Ta6AlGe (Pm-3)

The starting structure is a guess, made by putting other elements into another crystal's structure, and relaxing or resizing it with learned potentials.

We optimised the atoms and lattice with plane-wave r2SCAN in our DFT code, keeping the symmetry. We then ran the hybrid HSE06 (our DFT code) on the result. For comparison we relaxed it with PBEsol (our DFT code).

Computing times, on virtual CPUs of a shared AMD EPYC server
Method | k-points | One run
r2SCAN (our DFT code) | 8×8×8 | 60 s on 1 CPU
r2SCAN (VASP) | 8×8×8 | not given
PBEsol (our DFT code) | 8×8×8 | 36 s on 1 CPU
rSCAN (VASP) | 8×8×8 | not given
HSE06 (our DFT code) | 7×7×7 | 1.9 min on 6 CPUs
One run is the wall time to compute the 8-atom cell from scratch, at fixed geometry with those k-points, plus any analysis of its bands, orbitals and charges, which differs between methods.

HSE06 tends to make a metal's bands too wide and its moments too large, so a GGA is often nearer to measurement. The density of states is a broadened average over interpolated bands, and can be 20% or more from the value at the Fermi level itself. The k-mesh alone can make changes of about 3% in the density of states, so its trend here is hardly resolved.

The crystal is cubic (Pm-3). Its primitive cell in JSON:
{"lattice_angstrom": [[5.1628, 0.0, 0.0], [0.0, 5.1628, 0.0], [0.0, 0.0, 5.1628]], "species": ["Al", "Ge", "Ta", "Ta", "Ta", "Ta", "Ta", "Ta"], "fractional": [[0.0, 0.0, 0.0], [0.5, 0.5, 0.5], [0.2489, 0.0, 0.5], [0.7511, 0.0, 0.5], [0.5, 0.2489, 0.0], [0.5, 0.7511, 0.0], [0.0, 0.5, 0.2489], [0.0, 0.5, 0.7511]]}

Formation energy (eV/atom): r2SCAN gives −0.176, PBEsol gives −0.159
Volume per atom (Å³): r2SCAN gives 17.20, PBEsol gives 16.91
Density of states at E_F (states/eV per atom): r2SCAN gives 1.20, HSE06 gives 1.07, PBEsol gives 1.27
Highest phonon at Γ (cm⁻¹): PBEsol gives 299

It has no band gap in r2SCAN, and the states at the Fermi level are mainly Ta d. It has none in HSE06 either. The machine-learned potential MACE-MPA-0 disagrees on the highest TO phonon at Γ, giving 174 cm⁻¹.

At 0 K, PBEsol finds it unstable, with imaginary vibration at the zone centre (down to 47i cm⁻¹).